Relaxed structures from a DFT study of Fe on Al's site at the intrinsic stacking fault on (111) in AlSb (F-43m)

They can include metastable forms and reference structures, such as a clean host or a free molecule. Learned potentials proposed many of the starting structures, and made any amorphous part.

A guest at one site (Al95FeSb96, net moment 5 μB), relaxed in r2SCAN:
192
Lattice="13.1053 -7.5663 0 0 15.1326 0 0 0 28.5665" pbc="T T T"
Sb 10.921 -3.784 2.657
Sb 0.002 -0.001 2.654
Sb 4.368 -0.001 2.653
Sb 8.737 -0.001 2.657
Sb 2.185 3.78 2.654
Sb 6.554 3.782 2.656
Sb 10.922 3.782 2.657
Sb 0 7.564 2.657
Sb 4.369 7.564 2.656
Sb 8.738 7.566 2.657
Sb 2.185 11.347 2.656
Sb 6.552 11.348 2.657
Al 8.737 -5.045 3.549
Al 2.185 -1.263 3.546
Al 6.553 -1.262 3.547
Al 10.921 -1.262 3.549
Al 0.001 2.52 3.546
Al 4.37 2.52 3.546
Al 8.738 2.521 3.549
Al 2.185 6.303 3.546
Al 6.554 6.303 3.548
Al 10.922 6.304 3.546
Al 0.001 10.087 3.548
Al 4.369 10.086 3.548
Sb 8.737 -5.045 6.224
Sb 2.185 -1.262 6.222
Sb 6.552 -1.262 6.223
Sb 10.921 -1.262 6.224
Sb 0.001 2.521 6.222
Sb 4.369 2.521 6.222
Sb 8.737 2.522 6.224
Sb 2.185 6.304 6.222
Sb 6.554 6.305 6.224
Sb 10.922 6.305 6.223
Sb 0 10.087 6.224
Sb 4.369 10.087 6.224
Al 10.922 -6.306 7.114
Al 4.368 -2.523 7.114
Al 8.737 -2.522 7.115
Al 2.185 1.26 7.113
Al 6.553 1.261 7.114
Al 10.921 1.26 7.116
Al 0 5.043 7.114
Al 4.369 5.043 7.114
Al 8.738 5.044 7.115
Al 2.185 8.826 7.115
Al 6.553 8.827 7.116
Al 0.001 12.609 7.114
Sb 10.921 -6.305 9.789
Sb 4.369 -2.522 9.788
Sb 8.737 -2.521 9.789
Sb 2.185 1.262 9.787
Sb 6.553 1.262 9.788
Sb 10.922 1.262 9.79
Sb 0 5.045 9.789
Sb 4.369 5.045 9.788
Sb 8.738 5.045 9.789
Sb 2.185 8.828 9.789
Sb 6.553 8.828 9.79
Sb 0.001 12.611 9.788
Al 6.553 -3.782 10.687
Al 10.922 -3.782 10.687
Al 0.001 0.001 10.686
Al 4.369 0.001 10.685
Al 8.737 0.001 10.687
Al 2.185 3.784 10.686
Al 6.553 3.784 10.686
Al 10.922 3.784 10.687
Al 0.001 7.567 10.687
Al 4.369 7.567 10.687
Al 8.738 7.567 10.687
Al 2.185 11.35 10.686
Sb 6.553 -3.782 13.373
Sb 10.921 -3.782 13.373
Sb 0 0.001 13.372
Sb 4.368 0.001 13.371
Sb 8.737 0.001 13.373
Sb 2.184 3.785 13.372
Sb 6.552 3.784 13.372
Sb 10.921 3.785 13.373
Sb 0 7.567 13.373
Sb 4.368 7.568 13.373
Sb 8.737 7.568 13.373
Sb 2.184 11.351 13.372
Al 10.921 -6.304 14.273
Al 4.368 -2.521 14.272
Al 8.737 -2.521 14.274
Al 2.184 1.262 14.271
Al 6.552 1.262 14.272
Al 10.921 1.262 14.273
Al 0 5.045 14.274
Al 4.368 5.045 14.272
Al 8.736 5.045 14.273
Al 2.184 8.829 14.273
Al 6.552 8.829 14.273
Al 0 12.612 14.272
Sb 10.921 -6.304 16.959
Sb 4.369 -2.52 16.958
Sb 8.737 -2.521 16.96
Sb 2.184 1.263 16.957
Sb 6.553 1.263 16.958
Sb 10.921 1.263 16.958
Sb 0 5.045 16.959
Sb 4.368 5.045 16.958
Sb 8.737 5.046 16.959
Sb 2.184 8.829 16.959
Sb 6.552 8.829 16.958
Sb 0 12.613 16.958
Al 6.553 -3.782 17.853
Al 10.922 -3.782 17.855
Al 0.001 0.002 17.853
Al 4.368 0.002 17.852
Al 8.738 0.002 17.852
Al 2.184 3.784 17.853
Al 6.552 3.784 17.852
Al 10.922 3.785 17.852
Al -0.001 7.568 17.853
Al 4.368 7.567 17.852
Al 8.736 7.568 17.853
Al 2.184 11.352 17.851
Sb 6.553 -3.783 20.526
Sb 10.922 -3.783 20.53
Sb 0.002 0.001 20.527
Sb 4.368 0.001 20.526
Sb 8.737 0.001 20.526
Sb 2.185 3.782 20.528
Sb 6.552 3.783 20.527
Sb 10.922 3.784 20.526
Sb 0 7.566 20.527
Sb 4.368 7.566 20.526
Sb 8.737 7.566 20.526
Sb 2.185 11.351 20.527
Al 8.737 -5.044 21.418
Al 2.185 -1.259 21.425
Al 6.553 -1.26 21.416
Al 10.921 -1.26 21.418
Al 0.003 2.521 21.425
Al 4.368 2.521 21.425
Al 8.738 2.523 21.417
Al 2.184 6.304 21.417
Al 6.553 6.306 21.417
Al 10.923 6.307 21.417
Al 0.001 10.089 21.416
Al 4.369 10.089 21.416
Sb 8.738 -5.044 24.093
Sb 6.551 -1.261 24.091
Sb 10.922 -1.262 24.093
Sb 2.184 -1.228 24.103
Sb 0.031 2.503 24.104
Sb 4.34 2.505 24.103
Sb 8.736 2.522 24.092
Sb 2.184 6.301 24.092
Sb 6.553 6.303 24.091
Sb 10.924 6.307 24.091
Sb 0.002 10.089 24.091
Sb 4.367 10.088 24.091
Al 10.929 -6.302 24.981
Al 4.363 -2.518 24.978
Al 8.736 -2.521 24.984
Fe 2.186 1.259 24.979
Al 6.546 1.263 24.98
Al 10.922 1.261 24.986
Al 0.001 5.034 24.981
Al 4.368 5.036 24.98
Al 8.739 5.045 24.984
Al 2.184 8.824 24.983
Al 6.553 8.827 24.985
Al 0.006 12.615 24.98
Sb 2.186 1.26 27.615
Sb 10.925 -6.306 27.657
Sb 4.368 -2.522 27.654
Sb 8.737 -2.522 27.659
Sb 6.551 1.26 27.655
Sb 10.923 1.261 27.659
Sb 0.001 5.04 27.656
Sb 4.369 5.04 27.655
Sb 8.738 5.044 27.658
Sb 2.185 8.825 27.658
Sb 6.553 8.826 27.659
Sb 0.003 12.612 27.655
Al 6.551 -3.783 28.548
Al 10.922 -3.785 28.549
Al 0.009 0.003 28.542
Al 4.362 0.002 28.542
Al 8.736 0.001 28.548
Al 2.185 3.774 28.543
Al 6.554 3.781 28.547
Al 10.924 3.784 28.548
Al 0.001 7.562 28.548
Al 4.369 7.562 28.547
Al 8.74 7.567 28.548
Al 2.185 11.348 28.547

A guest at one site (Al95FeSb96, net moment 5 μB), relaxed in r2SCAN:
192
Lattice="13.1053 -7.5663 0 0 15.1326 0 0 0 28.5665" pbc="T T T"
Sb 6.553 -3.783 2.658
Sb 10.921 -3.783 2.657
Sb 0 0 2.657
Sb 4.368 0 2.657
Sb 8.737 0 2.658
Sb 2.184 3.783 2.657
Sb 6.553 3.783 2.657
Sb 10.921 3.783 2.658
Sb 0 7.567 2.658
Sb 4.368 7.567 2.658
Sb 8.737 7.566 2.658
Sb 2.184 11.349 2.657
Al 8.737 -5.044 3.55
Al 2.184 -1.261 3.549
Al 6.553 -1.261 3.549
Al 10.922 -1.261 3.55
Al 0 2.522 3.549
Al 4.369 2.522 3.549
Al 8.737 2.522 3.55
Al 2.184 6.305 3.549
Al 6.552 6.305 3.55
Al 10.921 6.305 3.549
Al 0 10.089 3.55
Al 4.369 10.089 3.55
Sb 8.737 -5.045 6.225
Sb 2.184 -1.261 6.224
Sb 6.552 -1.261 6.225
Sb 10.922 -1.261 6.226
Sb 0 2.522 6.224
Sb 4.368 2.522 6.224
Sb 8.736 2.522 6.225
Sb 2.184 6.305 6.225
Sb 6.552 6.305 6.225
Sb 10.921 6.305 6.225
Sb 0 10.089 6.225
Sb 4.368 10.089 6.226
Al 10.922 -6.305 7.117
Al 4.368 -2.521 7.117
Al 8.737 -2.522 7.116
Al 2.184 1.261 7.118
Al 6.551 1.261 7.117
Al 10.921 1.261 7.116
Al 0.001 5.043 7.117
Al 4.368 5.043 7.117
Al 8.737 5.044 7.116
Al 2.184 8.827 7.116
Al 6.553 8.827 7.116
Al 0.001 12.612 7.117
Sb 10.922 -6.305 9.792
Sb 4.368 -2.521 9.792
Sb 8.736 -2.522 9.789
Sb 2.184 1.261 9.791
Sb 6.551 1.261 9.792
Sb 10.921 1.261 9.791
Sb 0 5.043 9.792
Sb 4.368 5.043 9.792
Sb 8.737 5.044 9.789
Sb 2.184 8.827 9.789
Sb 6.552 8.827 9.791
Sb 0 12.611 9.792
Al 6.552 -3.783 10.687
Al 10.92 -3.783 10.688
Al 0 0 10.696
Al 4.368 0 10.696
Al 8.736 0 10.687
Al 2.184 3.783 10.697
Al 6.553 3.784 10.688
Al 10.921 3.784 10.687
Al 0 7.566 10.687
Al 4.368 7.566 10.687
Al 8.737 7.566 10.687
Al 2.184 11.349 10.688
Sb 6.551 -3.782 13.372
Sb 10.923 -3.784 13.372
Sb 0.029 0.017 13.383
Sb 4.339 0.017 13.383
Sb 8.735 0 13.372
Sb 2.184 3.749 13.383
Sb 6.551 3.782 13.372
Sb 10.922 3.785 13.372
Sb 0.001 7.564 13.372
Sb 4.367 7.564 13.372
Sb 8.739 7.566 13.372
Sb 2.184 11.351 13.372
Al 10.929 -6.308 14.271
Al 4.366 -2.514 14.271
Al 8.737 -2.523 14.273
Fe 2.184 1.261 14.275
Al 6.544 1.259 14.271
Al 10.921 1.261 14.273
Al 0.006 5.038 14.271
Al 4.362 5.038 14.271
Al 8.736 5.044 14.272
Al 2.184 8.828 14.273
Al 6.553 8.827 14.273
Al 0.002 12.619 14.271
Sb 2.185 1.261 16.912
Sb 10.924 -6.307 16.956
Sb 4.369 -2.52 16.956
Sb 8.738 -2.523 16.957
Sb 6.551 1.26 16.956
Sb 10.921 1.261 16.957
Sb 0.002 5.043 16.956
Sb 4.366 5.043 16.956
Sb 8.736 5.044 16.957
Sb 2.184 8.828 16.957
Sb 6.553 8.827 16.957
Sb 0 12.613 16.956
Al 6.552 -3.782 17.85
Al 10.923 -3.784 17.849
Al 0.008 0.005 17.847
Al 4.361 0.004 17.847
Al 8.736 0 17.85
Al 2.184 3.775 17.847
Al 6.551 3.782 17.849
Al 10.922 3.785 17.85
Al 0.001 7.565 17.85
Al 4.368 7.565 17.85
Al 8.739 7.566 17.85
Al 2.185 11.352 17.849
Sb 6.553 -3.783 20.524
Sb 10.922 -3.783 20.523
Sb 0.002 0.001 20.523
Sb 4.367 0.001 20.523
Sb 8.737 0 20.524
Sb 2.184 3.781 20.523
Sb 6.552 3.783 20.523
Sb 10.921 3.783 20.524
Sb 0 7.566 20.524
Sb 4.369 7.566 20.524
Sb 8.737 7.566 20.524
Sb 2.184 11.35 20.523
Al 8.737 -5.044 21.415
Al 2.184 -1.261 21.416
Al 6.553 -1.261 21.414
Al 10.921 -1.261 21.415
Al 0 2.522 21.416
Al 4.369 2.522 21.416
Al 8.737 2.522 21.415
Al 2.184 6.305 21.414
Al 6.553 6.305 21.415
Al 10.922 6.305 21.414
Al 0.001 10.089 21.415
Al 4.368 10.088 21.415
Sb 8.737 -5.044 24.09
Sb 2.184 -1.261 24.091
Sb 6.552 -1.261 24.09
Sb 10.921 -1.261 24.09
Sb 0 2.522 24.091
Sb 4.369 2.522 24.091
Sb 8.737 2.522 24.09
Sb 2.184 6.305 24.09
Sb 6.553 6.305 24.09
Sb 10.922 6.305 24.089
Sb 0 10.088 24.09
Sb 4.368 10.088 24.09
Al 10.921 -6.305 24.982
Al 4.369 -2.522 24.982
Al 8.737 -2.522 24.982
Al 2.184 1.261 24.982
Al 6.553 1.261 24.982
Al 10.921 1.261 24.982
Al 0 5.044 24.982
Al 4.369 5.044 24.982
Al 8.737 5.044 24.981
Al 2.184 8.827 24.982
Al 6.553 8.827 24.982
Al 0 12.61 24.982
Sb 10.921 -6.305 27.657
Sb 4.369 -2.522 27.657
Sb 8.737 -2.522 27.657
Sb 2.184 1.261 27.657
Sb 6.553 1.261 27.657
Sb 10.921 1.261 27.657
Sb 0 5.044 27.657
Sb 4.369 5.044 27.657
Sb 8.737 5.044 27.657
Sb 2.184 8.827 27.657
Sb 6.553 8.827 27.657
Sb 0 12.61 27.657
Al 6.553 -3.783 28.549
Al 10.921 -3.783 28.549
Al 0 0 28.549
Al 4.369 0 28.549
Al 8.737 0 28.549
Al 2.184 3.783 28.549
Al 6.553 3.783 28.549
Al 10.921 3.783 28.549
Al 0 7.566 28.549
Al 4.369 7.566 28.549
Al 8.737 7.566 28.549
Al 2.184 11.349 28.549

A guest at one site (Al95FeSb96, net moment 5 μB), relaxed in r2SCAN:
192
Lattice="13.1053 -7.5663 0 0 15.1326 0 0 0 28.5665" pbc="T T T"
Sb 6.553 -3.784 2.659
Sb 10.921 -3.783 2.659
Sb 0 0 2.658
Sb 4.368 -0.001 2.659
Sb 8.736 0 2.658
Sb 2.183 3.783 2.658
Sb 6.552 3.783 2.659
Sb 10.92 3.784 2.659
Sb -0.001 7.567 2.659
Sb 4.368 7.566 2.658
Sb 8.737 7.566 2.658
Sb 2.184 11.35 2.659
Al 4.367 2.521 3.549
Al 8.736 2.522 3.55
Al 2.184 6.306 3.55
Al 6.552 6.305 3.55
Al 8.738 -5.045 3.55
Al 2.183 -1.261 3.552
Al 6.552 -1.261 3.55
Al 10.92 -1.261 3.55
Al 0 2.522 3.551
Al 10.921 6.306 3.552
Al 0 10.09 3.55
Al 4.369 10.088 3.55
Sb 8.739 -5.045 6.227
Sb 2.185 -1.261 6.227
Sb 6.553 -1.262 6.225
Sb 10.922 -1.261 6.226
Sb 0.001 2.521 6.227
Sb 4.368 2.522 6.226
Sb 8.736 2.522 6.225
Sb 2.184 6.306 6.225
Sb 6.554 6.305 6.225
Sb 10.923 6.306 6.227
Sb 0 10.089 6.227
Sb 4.369 10.088 6.226
Al 10.924 -6.305 7.125
Al 4.369 -2.523 7.117
Al 8.738 -2.522 7.116
Al 2.185 1.26 7.124
Al 6.553 1.261 7.116
Al 10.921 1.262 7.116
Al 0.001 5.043 7.116
Al 4.369 5.045 7.115
Al 8.739 5.045 7.116
Al 2.185 8.828 7.116
Al 6.554 8.827 7.116
Al 0.001 12.612 7.123
Sb 10.956 -6.325 9.801
Sb 4.37 -2.523 9.791
Sb 8.741 -2.524 9.79
Sb 2.156 1.243 9.801
Sb 6.551 1.261 9.79
Sb 10.922 1.263 9.79
Sb 0.002 5.043 9.789
Sb 4.368 5.043 9.789
Sb 8.74 5.045 9.789
Sb 2.184 8.829 9.79
Sb 6.557 8.827 9.789
Sb 0.002 12.647 9.8
Al 6.555 -3.784 10.689
Al 10.926 -3.793 10.684
Fe 0.004 -0.001 10.692
Al 4.362 0.001 10.685
Al 8.737 0 10.69
Al 2.184 3.775 10.685
Al 6.554 3.785 10.687
Al 10.93 3.789 10.685
Al 0 7.566 10.688
Al 4.37 7.567 10.689
Al 8.748 7.568 10.685
Al 2.18 11.355 10.685
Sb 0.002 0 13.327
Sb 6.555 -3.783 13.373
Sb 10.922 -3.786 13.37
Sb 4.367 0 13.37
Sb 8.737 0.001 13.374
Sb 2.185 3.78 13.37
Sb 6.553 3.784 13.372
Sb 10.925 3.785 13.371
Sb 0.001 7.566 13.372
Sb 4.37 7.566 13.373
Sb 8.742 7.568 13.371
Sb 2.183 11.35 13.371
Al 10.931 -6.309 14.269
Al 4.368 -2.522 14.269
Al 8.74 -2.523 14.272
Al 2.178 1.256 14.269
Al 6.551 1.262 14.271
Al 10.923 1.263 14.271
Al 0.001 5.042 14.269
Al 4.367 5.043 14.271
Al 8.739 5.045 14.268
Al 2.184 8.828 14.271
Al 6.556 8.826 14.271
Al 0.001 12.619 14.269
Sb 10.923 -6.306 16.956
Sb 4.37 -2.523 16.955
Sb 8.738 -2.522 16.957
Sb 2.184 1.26 16.956
Sb 6.553 1.261 16.957
Sb 10.922 1.262 16.957
Sb 0 5.044 16.955
Sb 4.369 5.044 16.956
Sb 8.737 5.044 16.955
Sb 2.185 8.827 16.957
Sb 6.554 8.827 16.957
Sb 0.001 12.611 16.956
Al 4.369 -0.001 17.85
Al 2.184 3.783 17.85
Al 10.921 3.784 17.85
Al 8.738 7.566 17.849
Al 2.186 11.35 17.85
Al 6.554 -3.783 17.85
Al 10.923 -3.783 17.85
Al 0.001 0 17.851
Al 8.738 0.001 17.851
Al 6.553 3.784 17.85
Al 0.001 7.567 17.85
Al 4.37 7.566 17.851
Sb 6.552 -3.783 20.524
Sb 10.921 -3.784 20.524
Sb 0 0 20.525
Sb 4.368 0 20.524
Sb 8.737 0 20.525
Sb 2.184 3.783 20.524
Sb 6.553 3.783 20.524
Sb 10.921 3.783 20.524
Sb 0 7.566 20.524
Sb 4.368 7.566 20.525
Sb 8.737 7.566 20.524
Sb 2.184 11.35 20.524
Al 8.736 -5.044 21.415
Al 2.184 -1.261 21.416
Al 6.552 -1.261 21.416
Al 10.921 -1.261 21.416
Al 0 2.522 21.416
Al 4.369 2.522 21.415
Al 8.737 2.522 21.416
Al 2.184 6.305 21.416
Al 6.553 6.305 21.416
Al 10.921 6.305 21.416
Al 0 10.088 21.415
Al 4.368 10.088 21.416
Sb 8.736 -5.044 24.091
Sb 2.184 -1.261 24.091
Sb 6.552 -1.261 24.092
Sb 10.92 -1.261 24.091
Sb -0.001 2.522 24.091
Sb 4.368 2.522 24.091
Sb 8.736 2.522 24.091
Sb 2.184 6.305 24.091
Sb 6.552 6.305 24.091
Sb 10.92 6.305 24.091
Sb -0.001 10.088 24.091
Sb 4.368 10.088 24.091
Al 10.92 -6.305 24.982
Al 4.368 -2.522 24.983
Al 8.736 -2.522 24.983
Al 2.184 1.261 24.983
Al 6.552 1.261 24.983
Al 10.921 1.261 24.983
Al 0 5.044 24.983
Al 4.368 5.044 24.982
Al 8.736 5.044 24.983
Al 2.184 8.827 24.983
Al 6.552 8.827 24.983
Al -0.001 12.61 24.982
Sb 10.92 -6.306 27.658
Sb 4.368 -2.522 27.658
Sb 8.736 -2.523 27.658
Sb 2.184 1.261 27.658
Sb 6.552 1.261 27.658
Sb 10.92 1.261 27.658
Sb -0.001 5.044 27.658
Sb 4.368 5.044 27.658
Sb 8.736 5.044 27.658
Sb 2.183 8.827 27.658
Sb 6.552 8.827 27.658
Sb -0.001 12.61 27.658
Al -0.001 0 28.55
Al 4.368 0 28.55
Al 8.736 0 28.549
Al 2.183 3.783 28.549
Al 6.552 3.783 28.55
Al 10.921 3.783 28.55
Al -0.001 7.567 28.55
Al 4.368 7.566 28.549
Al 8.736 7.566 28.55
Al 6.552 -3.784 28.55
Al 10.92 -3.784 28.55
Al 2.184 11.349 28.55

A guest at one site (Al95FeSb96, net moment 5 μB), relaxed in r2SCAN:
192
Lattice="13.1053 -7.5663 0 0 15.1326 0 0 0 28.5665" pbc="T T T"
Sb 6.552 -3.783 2.657
Sb 10.921 -3.783 2.657
Sb 0 0 2.657
Sb 4.369 0 2.657
Sb 8.737 0 2.658
Sb 2.184 3.783 2.657
Sb 6.553 3.783 2.657
Sb 10.921 3.783 2.657
Sb 0 7.566 2.657
Sb 4.369 7.566 2.658
Sb 8.737 7.566 2.657
Sb 2.185 11.349 2.657
Al 8.737 -5.044 3.548
Al 2.185 -1.261 3.549
Al 6.553 -1.261 3.549
Al 10.922 -1.261 3.549
Al 0 2.522 3.549
Al 4.369 2.522 3.549
Al 8.737 2.522 3.549
Al 2.185 6.305 3.549
Al 6.553 6.305 3.549
Al 10.921 6.305 3.549
Al 0 10.088 3.548
Al 4.369 10.089 3.549
Sb 8.737 -5.044 6.224
Sb 2.184 -1.261 6.224
Sb 6.553 -1.261 6.225
Sb 10.921 -1.261 6.225
Sb 0 2.522 6.224
Sb 4.369 2.522 6.224
Sb 8.737 2.522 6.225
Sb 2.184 6.305 6.225
Sb 6.553 6.305 6.225
Sb 10.921 6.305 6.224
Sb 0 10.088 6.224
Sb 4.369 10.088 6.225
Al 10.921 -6.305 7.115
Al 4.368 -2.522 7.116
Al 8.737 -2.522 7.116
Al 2.185 1.261 7.116
Al 6.553 1.261 7.116
Al 10.921 1.261 7.116
Al 0 5.044 7.116
Al 4.369 5.044 7.116
Al 8.738 5.044 7.116
Al 2.185 8.828 7.116
Al 6.553 8.827 7.116
Al 0 12.61 7.115
Sb 10.922 -6.306 9.789
Sb 4.368 -2.522 9.791
Sb 8.737 -2.523 9.791
Sb 2.184 1.261 9.789
Sb 6.552 1.26 9.791
Sb 10.921 1.261 9.791
Sb 0 5.044 9.791
Sb 4.368 5.044 9.791
Sb 8.737 5.044 9.791
Sb 2.184 8.828 9.791
Sb 6.553 8.827 9.791
Sb 0 12.611 9.789
Al 6.553 -3.783 10.687
Al 10.922 -3.785 10.688
Al 0 0 10.69
Al 4.367 0 10.689
Al 8.737 0 10.688
Al 2.184 3.782 10.689
Al 6.553 3.783 10.687
Al 10.922 3.784 10.689
Al 0 7.566 10.687
Al 4.369 7.566 10.688
Al 8.738 7.567 10.689
Al 2.183 11.35 10.689
Sb 6.553 -3.784 13.372
Sb 10.922 -3.785 13.375
Sb 0 0 13.373
Sb 4.367 0 13.376
Sb 8.737 0 13.374
Sb 2.184 3.782 13.376
Sb 6.553 3.783 13.373
Sb 10.922 3.784 13.375
Sb 0 7.566 13.373
Sb 4.369 7.566 13.374
Sb 8.738 7.566 13.375
Sb 2.184 11.35 13.375
Al 10.922 -6.306 14.282
Al 4.369 -2.523 14.274
Al 8.737 -2.523 14.273
Al 2.184 1.26 14.283
Al 6.552 1.261 14.273
Al 10.921 1.261 14.273
Al 0 5.044 14.274
Al 4.368 5.043 14.273
Al 8.736 5.043 14.274
Al 2.184 8.827 14.273
Al 6.553 8.827 14.273
Al 0 12.611 14.282
Sb 10.949 -6.322 16.969
Sb 4.367 -2.521 16.958
Sb 8.738 -2.524 16.957
Sb 2.157 1.245 16.969
Sb 6.551 1.261 16.957
Sb 10.922 1.262 16.957
Sb 0 5.041 16.958
Sb 4.368 5.043 16.957
Sb 8.739 5.045 16.958
Sb 2.184 8.828 16.957
Sb 6.554 8.828 16.957
Sb 0 12.642 16.969
Al 10.923 -3.791 17.85
Fe 0 0 17.846
Al 2.184 3.775 17.85
Al 10.928 3.788 17.85
Al 8.744 7.569 17.85
Al 2.178 11.354 17.85
Al 6.552 -3.783 17.852
Al 4.362 0.003 17.85
Al 8.737 0 17.852
Al 6.554 3.784 17.852
Al 0 7.565 17.852
Al 4.369 7.566 17.852
Sb 6.553 -3.783 20.525
Sb 10.923 -3.786 20.524
Sb 0.001 0 20.483
Sb 4.367 0 20.524
Sb 8.737 0 20.525
Sb 2.184 3.781 20.524
Sb 6.554 3.783 20.525
Sb 10.923 3.785 20.524
Sb 0.001 7.566 20.525
Sb 4.369 7.566 20.525
Sb 8.74 7.566 20.524
Sb 2.183 11.352 20.524
Al 8.738 -5.045 21.415
Al 2.177 -1.257 21.41
Al 6.552 -1.261 21.415
Al 10.922 -1.263 21.415
Al 0.001 2.514 21.41
Al 4.369 2.522 21.415
Al 8.739 2.523 21.415
Al 2.185 6.303 21.415
Al 6.555 6.306 21.415
Al 10.929 6.309 21.41
Al 0.001 10.089 21.415
Al 4.368 10.09 21.415
Sb 8.737 -5.044 24.09
Sb 2.183 -1.26 24.088
Sb 6.553 -1.261 24.09
Sb 10.921 -1.262 24.09
Sb 0 2.52 24.088
Sb 4.369 2.522 24.091
Sb 8.738 2.522 24.09
Sb 2.185 6.305 24.09
Sb 6.553 6.306 24.09
Sb 10.923 6.306 24.088
Sb 0 10.088 24.09
Sb 4.368 10.088 24.09
Al 10.922 -6.305 24.981
Al 4.369 -2.522 24.98
Al 8.737 -2.522 24.982
Al 2.185 1.261 24.981
Al 6.553 1.261 24.982
Al 10.922 1.261 24.982
Al 0.001 5.044 24.98
Al 4.369 5.044 24.982
Al 8.738 5.044 24.98
Al 2.185 8.827 24.982
Al 6.553 8.828 24.982
Al 0.001 12.611 24.981
Sb 10.922 -6.305 27.657
Sb 4.368 -2.522 27.656
Sb 8.737 -2.522 27.657
Sb 2.185 1.261 27.657
Sb 6.553 1.261 27.657
Sb 10.921 1.261 27.657
Sb 0 5.043 27.656
Sb 4.369 5.044 27.657
Sb 8.738 5.045 27.656
Sb 2.185 8.827 27.657
Sb 6.553 8.827 27.657
Sb 0 12.611 27.657
Al 6.553 -3.783 28.548
Al 10.922 -3.783 28.548
Al 0.001 0 28.548
Al 4.369 0 28.548
Al 8.737 0 28.549
Al 2.185 3.783 28.548
Al 6.554 3.783 28.548
Al 10.922 3.783 28.548
Al 0.001 7.566 28.548
Al 4.369 7.566 28.549
Al 8.737 7.566 28.548
Al 2.185 11.349 28.548
